Relaxed structures from a DFT study of Ti on Hf's site near the interface of amorphous HfO2 on amorphous SiO2

They can include metastable forms and reference structures, such as a clean host or a free molecule. Learned potentials proposed many of the starting structures, and made any amorphous part.

A periodic cell (Hf79O300Si70Ti, charge -1, net moment 1 μB), relaxed in HSE06:
450
Lattice="11 11 0 -11 11 0 0 0 24.3671" pbc="T T T"
Ti 3.363 11.082 0.005
Hf -2.932 7.38 0.135
O -4.039 14.663 0.06
O 7.037 14.73 0.06
Hf -7.656 10.814 0.211
Si -3.037 13.385 0.179
Si 8.016 13.434 0.197
Hf -3.091 18.394 0.18
O 0.584 8.93 0.432
O 1.108 14.398 0.503
O 1.245 3.307 0.597
O 0.852 19.816 0.654
Hf -6.658 7.661 0.89
O 7.05 12.323 0.941
Hf 4.186 7.582 1.026
O -3.953 12.253 0.952
O -1.677 2.858 1.09
O -1.738 13.857 1.062
Hf -0.47 15.695 1.14
Hf -0.357 4.685 1.196
O -4.744 8.044 1.219
O 6.092 8.078 1.236
O -9.305 11.353 1.276
O -2.031 8.69 1.432
Hf -0.037 10.552 1.443
O 1.94 11.182 1.38
O -2.081 19.716 1.434
O -2.252 5.856 1.504
Hf -3.692 10.068 1.514
Hf 7.278 10.159 1.486
O -2.361 16.858 1.49
Hf -0.121 21.528 1.458
O 4.101 12.078 1.713
O -7.53 9.338 1.847
O -6.969 11.92 1.863
O -1.935 11.141 1.985
O 9.018 11.179 1.985
Hf 2.303 13.23 1.951
Hf -8.695 13.165 2.089
O 0.623 16.944 2.254
O 0.656 5.885 2.375
O 3.161 8.885 2.425
O 3.44 17.761 2.449
O 3.377 6.494 2.529
O 4.196 14.466 2.528
O -6.819 14.354 2.567
O 0.201 12.426 2.748
Hf -5.314 12.936 2.725
Hf 5.682 13.037 2.684
O 5.789 10.855 2.807
O 0.142 1.35 2.908
O -5.149 10.79 2.94
O 0.231 9.108 2.972
O -3.612 14.027 2.981
O 7.387 14.08 2.966
O 0.154 20.187 3.016
Hf -1.763 1.925 3.118
Hf 3.687 10.63 3.15
Hf -1.748 12.9 3.06
Hf -3.072 5.02 3.221
O -1.188 15.177 3.192
Hf -3.111 15.984 3.229
Hf 1.596 18.677 3.18
O -1.179 4.139 3.255
O 1.508 14.535 3.325
O 1.512 3.445 3.441
Hf 1.708 7.675 3.431
Hf -1.613 8.279 3.402
O -3.418 9.159 3.355
O 7.503 9.263 3.36
Hf -1.715 19.359 3.431
Hf -7.267 10.472 3.495
O -4.997 5.549 3.634
O -5.017 16.541 3.634
Hf 4.031 5.049 3.749
Hf 4.022 16.17 3.678
O 2.617 12.178 3.812
O -8.441 12.029 3.912
O -2.808 11.616 4.344
O 8.133 11.659 4.343
Hf 0.397 16.035 4.285
O -2.69 17.736 4.319
Hf 0.398 4.976 4.379
O -2.663 6.689 4.369
O -0.126 7.062 4.445
O -8.253 8.791 4.425
O -0.102 18.137 4.377
O 5.412 12.591 4.629
O 2.195 17.026 4.56
O 2.204 5.926 4.697
O -5.622 12.676 4.658
Hf 6.489 10.245 4.801
Hf -4.326 10.12 4.861
O 4.446 10.068 4.918
Hf 1.165 13.039 4.898
Hf 1.13 1.955 5.014
O 2.193 8.681 5.094
O -0.978 13.365 5.077
O -0.993 2.319 5.161
O -6.322 10.176 5.216
O -1.606 9.092 5.297
O 3.91 14.893 5.287
O -1.671 20.116 5.337
O -7.091 14.871 5.406
O -3.356 15.478 5.412
O -3.351 4.43 5.456
O -4.856 8.19 5.458
O 6.11 8.283 5.451
O 0.308 11.221 5.458
O 4.499 6.327 5.584
Hf -4.439 17.349 5.646
O 4.487 17.3 5.555
Hf -4.442 6.241 5.692
O -10.717 11.161 5.703
O 1.284 14.913 5.764
O 1.284 3.834 5.867
Hf -1.732 11.344 6.024
Hf 9.176 11.291 6.037
O -0.819 16.309 5.978
O -0.816 5.271 6.08
Hf -6.887 8.373 6.125
Hf -1.179 7.283 6.233
Hf 4.064 8.395 6.156
Hf -1.158 18.308 6.208
Hf 4.454 13.203 6.31
Hf -6.527 13.174 6.378
O 2.445 12.66 6.523
Hf -1.921 14.627 6.501
Hf -1.92 3.589 6.576
Hf 2.765 5.136 6.641
O 7.253 10.659 6.63
O -8.555 12.607 6.632
Hf 2.76 16.132 6.577
O -3.626 10.627 6.688
Hf 0.987 9.89 6.757
O -2.955 6.786 7.081
O -2.569 12.823 7.103
O 8.383 12.796 7.136
O -2.947 17.808 7.056
O 0.467 19.035 7.122
O 0.449 7.949 7.21
Hf 0.817 21.075 7.252
O -8.229 9.691 7.359
O 2.845 9.695 7.379
O 3.153 18.006 7.425
O 3.2 6.979 7.532
O -6.073 11.522 7.538
O 4.878 11.536 7.479
O -1.03 10.213 7.588
O -5.042 13.845 7.612
O 5.921 13.863 7.574
O 9.792 10.321 7.762
O -5.918 8.712 7.889
O 5.087 8.728 7.893
O 3.425 14.649 7.902
O 0.014 3.015 8.044
O 3.452 3.642 7.981
O 0.053 14.004 7.977
O 1.257 16.511 7.997
O 1.285 5.472 8.086
O -5.172 5.748 8.071
O -5.167 16.733 8.122
Hf -4.17 11.935 8.212
Hf 6.762 11.963 8.197
O 1.021 11.264 8.356
O -2.147 15.255 8.4
Hf 1.845 2.228 8.513
O -2.203 4.204 8.496
Hf 1.801 13.094 8.451
O -10.109 11.447 8.714
Hf 1.687 7.393 8.848
Hf 1.689 18.407 8.775
Hf -3.213 5.994 8.949
Hf -6.952 10.316 8.944
Hf -3.195 16.995 8.937
Hf 4.03 10.318 8.957
Hf 5.102 14.984 9.212
Hf -0.142 15.595 9.188
Hf -0.17 4.6 9.253
O -1.227 6.442 9.317
Hf -6.082 7.348 9.342
Hf 4.906 7.335 9.313
Hf -5.847 14.971 9.254
O -1.198 17.461 9.261
Hf -0.707 10.647 9.528
O -7.656 12.24 9.51
O 3.343 12.244 9.503
O -4.874 10.404 9.571
O 6.11 10.433 9.559
O -2.524 12.04 9.589
O 8.43 12.105 9.624
O 0.433 19.925 9.562
O -7.792 8.462 9.666
O 3.203 8.479 9.688
O 0.459 8.881 9.699
Hf 10.087 10.802 9.731
O -4.055 7.554 9.824
O 6.944 7.562 9.798
O 3.809 16.757 9.901
O 3.813 5.764 9.968
O 5.971 13.18 10.023
O -5.01 13.152 10.061
O -4.135 4.597 10.182
O 1.429 14.55 10.242
O -4.051 15.549 10.165
O 1.403 3.512 10.298
O 1.076 6.245 10.541
Hf -2.984 13.805 10.547
Hf 7.986 13.893 10.544
O 1.097 17.268 10.476
O -1.901 9.247 10.584
O 9.071 9.245 10.629
O 0.094 11.968 10.731
O -1.136 14.634 10.831
O -1.151 3.678 10.9
Hf -0.6 7.63 10.945
Hf -0.578 18.654 10.871
Hf -3.89 9.336 10.958
Hf 7.061 9.326 10.956
O -6.98 14.604 11.018
O 4.016 14.62 10.998
O -0.188 0.891 11.16
O -5.846 8.319 11.298
O 5.15 8.315 11.28
O -7.079 10.561 11.257
O 3.921 10.566 11.266
Hf -6.778 12.638 11.394
Hf 4.233 12.651 11.374
Hf 2.602 16.04 11.41
Hf 2.615 5.034 11.454
Hf 0.322 13.564 11.79
Hf 0.282 2.598 11.902
O -1.996 17.616 11.903
O -2.01 6.621 12.003
O 7.345 10.855 12.135
Si -6.793 9.288 12.204
Si 4.205 9.28 12.195
O -3.653 10.833 12.179
O 2.411 12.872 12.321
O -8.612 12.865 12.353
O -3.08 13.351 12.417
O 7.873 13.401 12.405
O 0.349 7.948 12.614
O 0.366 18.908 12.557
O -5.528 12.548 12.904
O 5.462 12.542 12.898
O 1.003 15.289 12.941
O 1.017 4.344 12.98
O 3.497 5.875 13.016
O -3.721 8.212 13.014
O 7.284 8.19 12.965
O -8.056 8.694 13.018
O 2.961 8.659 13.017
Si -3.973 12.144 13.046
Si 7.024 12.158 13.016
O 3.474 16.88 12.988
Si -2.584 18.041 13.316
Si -2.588 7.08 13.409
O -5.791 9.74 13.428
O 5.233 9.716 13.406
O 0.299 12.793 13.647
O 0.335 1.915 13.79
Si -9.146 12.419 13.85
Si 1.844 12.393 13.791
O -9.05 10.846 14.012
O 2.021 10.831 13.971
Si 6.192 8.65 14.132
Si 0.075 18.599 14.099
Si 0.069 7.643 14.157
Si -4.839 8.668 14.155
O -3.285 16.859 14.159
O -1.361 4.169 14.298
O -3.272 5.908 14.275
O -1.371 15.153 14.284
Si 4.313 17.04 14.348
O -1.525 18.784 14.299
Si 0.237 4.581 14.422
Si 4.34 6.035 14.371
O -5.656 7.309 14.392
O 5.386 7.292 14.404
O -1.528 7.849 14.373
Si -8.688 9.344 14.375
Si 2.348 9.331 14.371
Si 0.228 15.546 14.384
O 7.498 11.885 14.539
O 0.416 6.162 14.65
O -3.53 11.886 14.581
O -5.924 15.607 14.619
O 5.078 15.626 14.59
O 0.44 17.123 14.602
O -8.193 13.145 14.912
O 2.73 13.163 14.881
O 0.992 19.619 14.937
O 1.021 8.649 14.974
Si -2.584 4.766 15.2
Si -2.6 15.776 15.156
O -3.973 9.371 15.329
O 7.081 9.36 15.282
O -7.615 9.332 15.581
O 3.438 9.318 15.563
O 3.498 6.307 15.747
Si 7.676 10.836 15.726
O 3.463 17.29 15.724
O -3.785 3.82 15.776
O 0.726 3.917 15.81
Si -3.356 10.838 15.772
O -3.774 14.823 15.771
O 0.683 14.861 15.776
Si -5.391 14.92 15.989
Si 5.593 14.924 15.959
O 4.908 13.478 16.24
O -1.826 10.881 16.332
O 9.2 10.902 16.298
O -6.064 13.476 16.309
Si -7.611 13.016 16.407
Si 3.362 13.019 16.356
O -1.892 16.507 16.41
O -1.826 5.41 16.471
O 0.286 1.485 16.833
O 3.089 11.533 16.89
O 0.268 12.446 16.852
Si 3.359 9.966 17.037
O -4.228 11.296 17.044
O 6.783 11.283 16.983
O -7.907 11.537 16.953
Si 0.885 2.987 17.11
Si -7.664 9.961 17.063
Si 0.865 13.956 17.095
Si 4.227 6.234 17.198
O -5.914 15.849 17.229
O 5.051 15.834 17.206
Si 4.195 17.221 17.174
O 2.484 2.947 17.379
O -5.685 7.364 17.407
O 5.346 7.374 17.449
O 2.466 13.934 17.352
Si -1.01 11.671 17.496
Si 10.009 11.699 17.462
O -6.266 9.831 17.781
O 4.741 9.863 17.788
O 2.343 9.11 17.948
Si -2.068 5.734 18.024
O -8.678 9.104 17.981
Si -2.059 16.767 17.985
O -3.395 6.569 18.173
Si -4.855 10.39 18.201
Si 6.16 10.423 18.175
O 9.138 12.849 18.233
O 3.111 6.527 18.331
O -1.872 12.832 18.259
O 3.097 17.521 18.324
O -3.349 17.625 18.274
O 0.137 14.493 18.447
O 0.142 3.509 18.461
O -3.981 9.063 18.514
O -0.779 17.572 18.527
O -0.839 6.581 18.603
Si -4.562 7.552 18.552
Si 6.45 7.583 18.612
O 7.013 9.1 18.552
O 10.444 10.668 18.633
O -0.593 10.639 18.676
O -2.304 4.366 18.837
O -2.297 15.375 18.754
Si 2.596 7.917 19.023
Si 2.594 18.902 19.043
Si -1.317 3.128 19.078
Si -1.33 14.138 19.063
O 6.015 11.379 19.441
O -5.034 11.276 19.515
O 1.221 7.631 19.736
O 1.237 18.584 19.793
Si -0.32 18.27 19.901
O -5.092 7.167 20.033
Si -0.308 7.27 19.953
O 5.897 7.196 20.085
Si 9.927 10.266 20.118
O -7.348 8.422 20.168
O 3.631 8.422 20.172
Si -1.098 10.252 20.172
O -1.093 19.66 20.205
O -1.092 8.647 20.299
O -2.596 10.782 20.434
O 8.445 10.826 20.39
O -1.315 2.875 20.689
Si -3.987 11.542 20.693
Si 7.037 11.551 20.656
O -1.352 13.928 20.681
O -3.804 13.128 20.781
O 7.21 13.13 20.839
Si -6.259 7.617 21.058
Si 4.687 7.597 21.084
O -0.584 17.252 21.133
O -0.425 6.229 21.186
O 10.9 10.934 21.228
O -0.15 10.969 21.271
Si -2.626 2.889 21.65
Si -2.671 13.895 21.632
O 3.907 6.303 21.659
O 3.963 17.347 21.674
O 6.34 10.932 21.948
O -3.18 4.358 22.003
O -3.246 15.349 22.014
O -4.654 11.021 22.053
O -5.569 8.55 22.203
O 5.303 8.528 22.27
O 1.069 13.012 22.472
O 0.982 1.916 22.634
O 5.199 15.276 22.648
Si -0.224 6.693 22.733
O 1.129 7.644 22.668
Si -10.579 11.381 22.683
Si 0.496 11.484 22.652
O -5.861 15.256 22.666
O 2.566 15.272 22.73
Si -0.447 17.691 22.689
O 0.904 18.642 22.675
O 2.556 4.16 22.767
Si 3.895 16.227 22.848
Si 3.829 5.197 22.854
O 1.792 10.425 22.92
Si -4.842 9.757 23.007
Si 6.028 9.783 23.001
O -9.272 10.345 22.992
O -2.488 13.077 23.034
Si -4.31 4.668 23.134
O 8.572 13.098 23.064
O -1.526 7.499 23.17
Si -4.373 15.632 23.156
O -1.72 18.519 23.162
Si 1.98 2.847 23.529
O -4.215 6.196 23.545
Si 1.909 13.99 23.464
Si 1.603 8.87 23.602
O -4.296 17.151 23.596
Si 1.569 19.752 23.6
O -0.312 16.44 23.703
O -0.105 5.461 23.783
O -7.828 8.648 23.832
O -3.478 9.358 23.777
O 7.371 9.386 23.829
O 10.458 11.073 23.908
O -0.368 11.373 23.978
O 3.128 8.783 24.134
O -7.865 12.851 24.082
O 3.857 5.998 24.247
O 5.132 10.455 24.165
O 3.02 13.056 24.184
O -5.73 10.265 24.273
O 3.959 16.983 24.26

A periodic cell (Hf79O300Si70Ti, charge -2, net moment 2 μB), relaxed in HSE06:
450
Lattice="11 11 0 -11 11 0 0 0 24.3671" pbc="T T T"
Ti 3.49 11.078 0.009
O 7.04 14.732 0.032
Hf -2.962 7.377 0.134
O -4.005 14.644 0.055
Hf -3.033 18.361 0.148
Si -3.015 13.356 0.175
Si 8.043 13.459 0.19
Hf -7.77 10.772 0.259
O 0.775 19.664 0.446
O 0.689 8.989 0.484
O 1.11 14.4 0.502
O 1.198 3.319 0.595
Hf -6.687 7.654 0.891
O -3.936 12.219 0.946
Hf 4.234 7.592 1.038
O 7.12 12.346 0.97
O -1.648 2.897 1.072
O -1.719 13.824 1.059
Hf -0.449 15.68 1.138
Hf -0.36 4.736 1.192
O -4.782 8.029 1.224
O 6.186 8.017 1.229
Hf -0.237 21.269 1.199
O -9.5 11.302 1.269
Hf 7.256 10.158 1.423
O -2.34 16.829 1.446
O -2.002 19.743 1.39
O -2.27 5.843 1.49
O -2.066 8.64 1.456
Hf -3.657 10.064 1.546
Hf 0.073 10.62 1.49
O 2.034 11.24 1.538
O 4.211 12.203 1.705
O -7.668 9.286 1.871
O 9.132 11.201 1.949
O -7.066 11.853 1.889
Hf 2.428 13.309 1.922
O -1.889 11.114 1.998
Hf -8.768 13.147 2.102
O 0.615 16.957 2.257
O 0.648 5.958 2.368
O 3.194 8.871 2.438
O 3.376 6.488 2.52
O -6.768 14.294 2.468
O 3.447 17.747 2.465
O 4.269 14.527 2.556
Hf -5.323 12.895 2.701
Hf 5.754 13.063 2.716
O 5.821 10.886 2.789
O 0.196 12.424 2.844
O -5.185 10.757 2.923
O 0.19 20.136 2.918
O 0.281 1.734 3.038
O 0.248 9.141 2.99
Hf 3.689 10.695 3.035
O -3.632 13.997 2.952
O 7.471 14.112 2.984
Hf -1.702 1.95 3.082
Hf -1.753 12.896 3.071
Hf -3.037 5.052 3.248
O -1.209 15.175 3.182
Hf -3.163 15.965 3.171
Hf 1.618 18.662 3.201
O -1.124 4.187 3.262
O 7.536 9.297 3.305
O 1.513 14.574 3.287
O 1.847 3.679 3.42
Hf 1.741 7.709 3.425
Hf -1.584 8.321 3.423
O -3.407 9.18 3.393
Hf -1.699 19.369 3.422
Hf -7.315 10.456 3.518
O -5.084 16.476 3.593
Hf 3.89 4.926 3.659
O -4.963 5.577 3.663
Hf 4.052 16.195 3.708
O 2.718 12.277 3.832
O -8.449 12.028 3.95
O -2.725 17.738 4.225
O -2.825 11.623 4.349
O 8.182 11.675 4.3
Hf 0.382 16.036 4.272
Hf 0.431 5.041 4.37
O -2.636 6.725 4.392
O -0.11 18.143 4.392
O -0.112 7.097 4.462
O -8.273 8.785 4.474
O 2.19 17.029 4.578
O 2.213 5.992 4.728
O 5.493 12.609 4.658
O -5.62 12.666 4.651
Hf 6.488 10.271 4.753
Hf 1.175 13.043 4.845
Hf -4.349 10.15 4.871
O 4.443 10.087 4.851
Hf 1.124 1.998 5.03
O 2.176 8.713 5.118
O -1.003 13.376 5.084
O -1.005 2.336 5.201
O -6.347 10.186 5.229
O -1.571 9.123 5.324
O 3.913 14.907 5.303
O -1.661 20.116 5.322
O 6.124 8.319 5.401
O -7.039 14.917 5.432
O -3.38 15.483 5.356
O -3.334 4.463 5.477
O -4.859 8.216 5.474
O 0.311 11.248 5.464
Hf -4.477 17.369 5.528
O 4.495 6.388 5.607
O 4.495 17.317 5.571
Hf -4.431 6.268 5.709
O -10.712 11.197 5.701
O 1.273 14.909 5.746
O 1.296 3.865 5.844
Hf 9.164 11.34 6.028
Hf -1.727 11.361 6.029
O -0.838 16.313 5.966
O -0.795 5.297 6.084
Hf -6.891 8.38 6.143
Hf 4.077 8.445 6.13
Hf -1.169 7.303 6.249
Hf -1.173 18.31 6.21
Hf 4.448 13.198 6.287
Hf -6.516 13.19 6.375
O 2.442 12.668 6.519
Hf -1.966 14.645 6.464
Hf -1.902 3.619 6.586
Hf 2.803 5.188 6.641
O 7.248 10.702 6.595
O -8.534 12.634 6.647
Hf 2.739 16.136 6.577
Hf 1.006 9.898 6.734
O -3.633 10.639 6.695
O -2.993 17.783 7.005
O -2.947 6.809 7.099
O -2.581 12.836 7.107
O 8.372 12.83 7.146
O 0.444 19.05 7.127
O 0.454 7.972 7.239
Hf 0.8 21.093 7.246
O -8.247 9.695 7.379
O 2.861 9.732 7.363
O 3.149 18.01 7.436
O -6.079 11.537 7.549
O 4.879 11.547 7.473
O 3.211 7.015 7.555
O -1.028 10.242 7.598
O -5.041 13.854 7.629
O 5.9 13.876 7.572
O 9.783 10.351 7.754
O -5.926 8.73 7.903
O 5.095 8.751 7.886
O 3.407 14.67 7.911
O 0.03 3.04 8.047
O 3.452 3.668 7.997
O 0.055 14.005 7.994
O 1.233 16.533 7.986
O 1.3 5.488 8.086
O -5.166 5.765 8.079
Hf -4.169 11.944 8.217
Hf 6.756 11.984 8.187
O -5.216 16.727 8.186
O 1.04 11.256 8.37
Hf 1.803 13.099 8.429
O -2.151 15.279 8.369
Hf 1.856 2.249 8.516
O -2.193 4.222 8.515
O -10.112 11.467 8.707
Hf 1.68 18.429 8.772
Hf 1.69 7.402 8.861
Hf 4.026 10.34 8.95
Hf -3.222 17.001 8.903
Hf -3.212 6.007 8.964
Hf -6.962 10.331 8.953
Hf 5.094 14.994 9.206
Hf -0.16 15.606 9.171
Hf -0.157 4.621 9.264
O -1.22 6.463 9.309
Hf 4.894 7.355 9.3
Hf -5.857 14.982 9.271
O -1.224 17.482 9.251
Hf -6.088 7.361 9.351
Hf -0.689 10.647 9.532
O -7.661 12.255 9.528
O 3.348 12.268 9.501
O -4.883 10.416 9.58
O 6.113 10.453 9.557
O -2.539 12.048 9.601
O 8.428 12.121 9.627
O 0.421 19.947 9.561
O -7.8 8.475 9.677
O 3.197 8.516 9.686
O 0.462 8.887 9.738
Hf 10.086 10.823 9.727
O -4.06 7.57 9.828
O 6.94 7.578 9.785
O 3.805 16.774 9.908
O 3.773 5.807 10.002
O 5.971 13.197 10.023
O -5.024 13.161 10.086
O -4.14 4.608 10.186
O 1.422 14.579 10.245
O -4.04 15.549 10.164
O 1.405 3.528 10.323
O 1.056 6.237 10.541
Hf 7.987 13.907 10.547
O 1.086 17.295 10.471
O -1.901 9.257 10.598
O 9.063 9.269 10.625
Hf -2.996 13.806 10.563
O 0.081 11.98 10.742
O -1.152 14.649 10.822
O -1.148 3.69 10.912
Hf -0.61 7.626 10.949
Hf 7.052 9.342 10.947
Hf -0.595 18.67 10.862
Hf -3.891 9.35 10.956
O -6.984 14.628 11.045
O 4.008 14.638 11
O -0.19 0.907 11.164
O -5.852 8.332 11.304
O 5.145 8.334 11.281
O -7.087 10.574 11.276
O 3.922 10.589 11.267
Hf -6.78 12.654 11.405
Hf 4.224 12.67 11.372
Hf 2.592 16.056 11.408
Hf 2.608 5.058 11.47
Hf 0.315 13.591 11.771
Hf 0.283 2.611 11.917
O -2.006 17.645 11.914
O -2.052 6.601 11.954
Si -6.799 9.296 12.213
Si 4.192 9.297 12.19
O -3.667 10.837 12.195
O 7.329 10.854 12.162
O 2.401 12.88 12.323
O -8.615 12.878 12.375
O -3.094 13.357 12.435
O 7.877 13.401 12.408
O 0.348 7.825 12.633
O 0.348 18.942 12.552
O -5.541 12.553 12.925
O 5.454 12.565 12.896
O 1.011 15.316 12.918
O 0.978 4.345 13.037
O 3.477 5.911 13.039
O -3.727 8.205 12.998
O 7.263 8.205 12.98
O -8.056 8.69 13.031
O 2.923 8.686 12.982
Si 7.011 12.17 13.025
O 3.466 16.868 13.013
Si -3.985 12.149 13.06
Si -2.594 18.069 13.325
Si -2.622 7.038 13.369
O -5.798 9.737 13.444
O 5.203 9.729 13.418
O 0.28 12.853 13.643
O 0.333 1.91 13.81
Si 1.809 12.398 13.781
O 1.896 10.824 13.929
Si -9.149 12.413 13.864
O -9.05 10.839 14.017
Si -4.838 8.656 14.144
Si 6.178 8.681 14.146
Si 0.064 18.617 14.091
O -3.318 5.85 14.205
Si 0.044 7.577 14.181
O -1.37 15.165 14.233
O -3.284 16.882 14.17
Si 2.277 9.339 14.332
O -1.534 18.81 14.308
O -1.38 4.16 14.425
Si 4.326 6.067 14.39
O -5.646 7.291 14.369
O -1.559 7.776 14.352
Si -8.69 9.339 14.386
Si 0.227 15.558 14.355
Si 4.317 17.027 14.363
Si 0.224 4.552 14.496
O 5.371 7.327 14.453
O -3.542 11.887 14.595
O 7.45 11.918 14.566
O -5.918 15.645 14.611
O 5.051 15.598 14.628
O 0.427 17.136 14.581
O 0.405 6.13 14.757
O -8.187 13.109 14.939
O 2.72 13.106 14.89
O 0.99 19.616 14.945
O 0.972 8.635 14.959
Si -2.585 15.776 15.127
Si -2.641 4.797 15.238
O -3.97 9.354 15.317
O 7.079 9.399 15.287
O 3.374 9.348 15.508
O -7.625 9.326 15.603
Si 7.735 10.854 15.72
O -3.763 14.834 15.746
O 0.683 14.871 15.747
O -3.813 3.82 15.821
O 3.468 6.302 15.764
Si -3.393 10.828 15.778
O 3.517 17.318 15.764
O 0.729 3.871 15.873
Si -5.374 14.948 15.967
Si 5.562 14.882 15.993
O 9.306 10.928 16.158
O 4.884 13.426 16.263
O -6.014 13.492 16.266
O -1.876 10.871 16.368
Si -7.542 13.004 16.407
Si 3.328 12.985 16.377
O -1.846 16.448 16.395
O -1.999 5.6 16.485
O 0.218 12.463 16.824
O 0.399 1.407 16.873
O 3.02 11.515 16.942
Si 3.391 9.959 16.994
O -4.322 11.265 17.022
O -7.736 11.529 16.999
Si -7.635 9.94 17.09
O 7.015 11.268 17.098
Si 0.833 13.966 17.069
Si 0.958 2.927 17.152
Si 4.165 6.199 17.227
O -5.914 15.854 17.219
Si 4.297 17.231 17.189
O -5.431 7.225 17.334
O 2.431 13.928 17.344
O 5.006 15.765 17.252
O 2.56 2.924 17.393
Si 10.062 11.646 17.409
O 4.871 9.934 17.526
Si -1.041 11.684 17.5
O 5.206 7.391 17.56
O -6.253 9.654 17.82
Si -2.119 16.746 17.948
O 2.474 9.063 17.96
O -8.707 9.168 18.017
Si -2.009 5.755 18.081
O -3.471 17.547 18.094
O -1.78 1.802 18.201
Si -4.868 10.333 18.2
Si 6.227 10.386 18.172
O -1.916 12.847 18.242
O 3.258 17.651 18.347
O 3.03 6.431 18.36
O 0.095 14.513 18.414
O 0.242 3.418 18.524
O -3.911 9.061 18.482
O -0.904 17.622 18.508
O -0.693 6.532 18.584
O -3.25 6.58 18.599
Si 6.407 7.515 18.632
Si -4.485 7.551 18.605
O 6.989 9.022 18.596
O 10.367 10.541 18.551
O -2.202 4.31 18.748
O -0.592 10.685 18.693
O -2.336 15.381 18.771
Si 2.651 7.873 19.046
Si -1.251 3.07 19.067
Si -1.36 14.143 19.051
Si 2.584 18.952 19.062
O -5.057 11.214 19.518
O 5.982 11.273 19.476
O 1.206 18.481 19.674
O 1.269 7.708 19.792
Si -0.256 7.284 19.945
Si -0.349 18.234 19.882
O -5.215 7.286 20.013
O 5.971 7.084 20.134
Si 9.914 10.232 20.077
O 3.743 8.352 20.15
O -1.082 8.646 20.245
Si -1.102 10.255 20.179
O -7.483 8.495 20.284
O -1.064 19.636 20.263
O -2.616 10.747 20.437
O 8.433 10.774 20.405
O -1.327 2.842 20.677
Si -4.007 11.505 20.694
Si 7.015 11.49 20.684
O -1.357 13.9 20.663
O -3.808 13.091 20.763
O 7.201 13.074 20.824
Si 4.758 7.539 21.12
Si -6.338 7.676 21.094
O 10.951 10.98 21.076
O -0.599 17.178 21.084
O -0.411 6.265 21.191
O -0.187 10.97 21.303
Si -2.646 2.86 21.627
Si -2.671 13.85 21.62
O 3.932 6.28 21.704
O 3.937 17.366 21.683
O -3.217 4.329 21.953
O 6.326 10.92 22.006
O -3.239 15.305 21.994
O -4.677 11.021 22.066
O -5.601 8.563 22.239
O 5.374 8.496 22.28
O 1.104 13.006 22.453
O 0.98 18.544 22.509
O 0.984 1.897 22.615
Si -10.572 11.361 22.567
O 5.178 15.281 22.633
Si -0.396 17.616 22.638
Si -0.235 6.738 22.741
O 1.116 7.671 22.703
Si 0.544 11.473 22.655
O -5.842 15.223 22.686
O 2.537 15.3 22.712
O 2.576 4.136 22.806
Si 3.876 16.232 22.844
Si 3.855 5.171 22.901
O -9.285 10.303 22.904
O 1.813 10.396 22.858
Si 6.117 9.723 23.049
Si -4.9 9.783 23.046
O -2.484 13.035 23.025
Si -4.323 4.66 23.104
O 8.578 13.103 23.053
Si -4.347 15.606 23.148
O -1.63 18.474 23.149
O -1.547 7.535 23.175
Si 1.585 19.68 23.446
Si 1.948 2.836 23.549
O -4.212 6.189 23.507
Si 1.915 13.999 23.458
O -4.241 17.134 23.547
Si 1.663 8.892 23.612
O 10.392 10.984 23.71
O -0.259 16.386 23.675
O -0.123 5.493 23.775
O -7.842 8.626 23.808
O 7.519 9.325 23.765
O -3.535 9.38 23.82
O -0.274 11.407 24.019
O 3.2 8.724 24.087
O -7.943 12.817 24.152
O 3.047 13.128 24.191
O 3.917 5.966 24.292
O -5.835 10.285 24.27
O 3.954 16.976 24.264
O 5.383 10.31 24.363
